Relaxed crystal structures

FeBe2H6 (Fm-3m), relaxed in r2SCAN:
{"group": "Fm-3m", "cell": {"a": 5.716}, "sites": [["Be", "8c", 0.25, 0.25, 0.25], ["Fe", "4a", 0, 0, 0], ["H", "24e", 0.2612, 0, 0]]}
